Relaxed structures from a DFT study of the fcc Ir(111) / 4 atomic planes of Mo2N (fcc metal with ordered N in half of its octahedral holes)(001) / fcc Ir(111) junction

They can include metastable forms and reference structures, such as a clean host or a free molecule. Learned potentials proposed many of the starting structures, and made any amorphous part.

One of the parted halves (Ir85), relaxed in r2SCAN with the first 34 atoms held:
85
Lattice="9.7064 0 0 4.0334 11.2065 0 0 0 42" pbc="T T F"
Ir 5.209 0.002 32.952
Ir 2.591 0.662 32.952
Ir 9.68 1.321 32.952
Ir 7.063 1.98 32.952
Ir 4.445 2.639 32.952
Ir 1.828 3.299 32.952
Ir 8.916 3.958 32.952
Ir 6.299 4.617 32.952
Ir 3.681 5.276 32.952
Ir 10.77 5.935 32.952
Ir 8.153 6.595 32.952
Ir 5.535 7.254 32.952
Ir 2.917 7.913 32.952
Ir 10.006 8.572 32.952
Ir 7.389 9.231 32.952
Ir 4.771 9.891 32.952
Ir 11.86 10.55 32.952
Ir 1.094 0.218 35.172
Ir 8.183 0.877 35.172
Ir 5.565 1.537 35.172
Ir 2.948 2.196 35.172
Ir 10.037 2.855 35.172
Ir 7.419 3.514 35.172
Ir 4.802 4.173 35.172
Ir 2.184 4.833 35.172
Ir 9.273 5.492 35.172
Ir 6.655 6.151 35.172
Ir 4.038 6.81 35.172
Ir 11.127 7.47 35.172
Ir 8.509 8.129 35.172
Ir 5.891 8.788 35.172
Ir 12.98 9.447 35.172
Ir 10.363 10.106 35.172
Ir 7.745 10.766 35.172
Ir 5.234 0.015 26.352
Ir 2.617 0.672 26.352
Ir 9.705 1.332 26.352
Ir 7.088 1.992 26.352
Ir 4.471 2.651 26.352
Ir 1.852 3.31 26.352
Ir 8.941 3.969 26.353
Ir 6.324 4.629 26.354
Ir 3.706 5.287 26.352
Ir 10.794 5.946 26.352
Ir 8.177 6.607 26.353
Ir 5.561 7.264 26.352
Ir 2.942 7.924 26.351
Ir 10.032 8.583 26.352
Ir 7.414 9.243 26.352
Ir 4.796 9.901 26.352
Ir 11.886 10.561 26.351
Ir 1.116 0.23 28.524
Ir 8.204 0.889 28.525
Ir 5.587 1.549 28.524
Ir 2.969 2.208 28.525
Ir 10.058 2.867 28.525
Ir 7.44 3.527 28.526
Ir 4.822 4.186 28.526
Ir 2.205 4.844 28.524
Ir 9.294 5.504 28.526
Ir 6.677 6.164 28.525
Ir 4.059 6.822 28.524
Ir 11.147 7.482 28.525
Ir 8.531 8.141 28.525
Ir 5.913 8.8 28.525
Ir 13.001 9.459 28.524
Ir 10.384 10.119 28.524
Ir 7.767 10.778 28.525
Ir 6.707 0.446 30.743
Ir 4.09 1.105 30.743
Ir 1.472 1.764 30.743
Ir 8.561 2.423 30.743
Ir 5.943 3.083 30.743
Ir 3.325 3.742 30.743
Ir 10.414 4.401 30.743
Ir 7.796 5.061 30.743
Ir 5.179 5.72 30.743
Ir 2.562 6.379 30.743
Ir 9.65 7.038 30.743
Ir 7.033 7.698 30.743
Ir 4.415 8.356 30.742
Ir 11.504 9.016 30.743
Ir 8.887 9.675 30.743
Ir 6.27 10.334 30.743
Ir 13.358 10.993 30.743
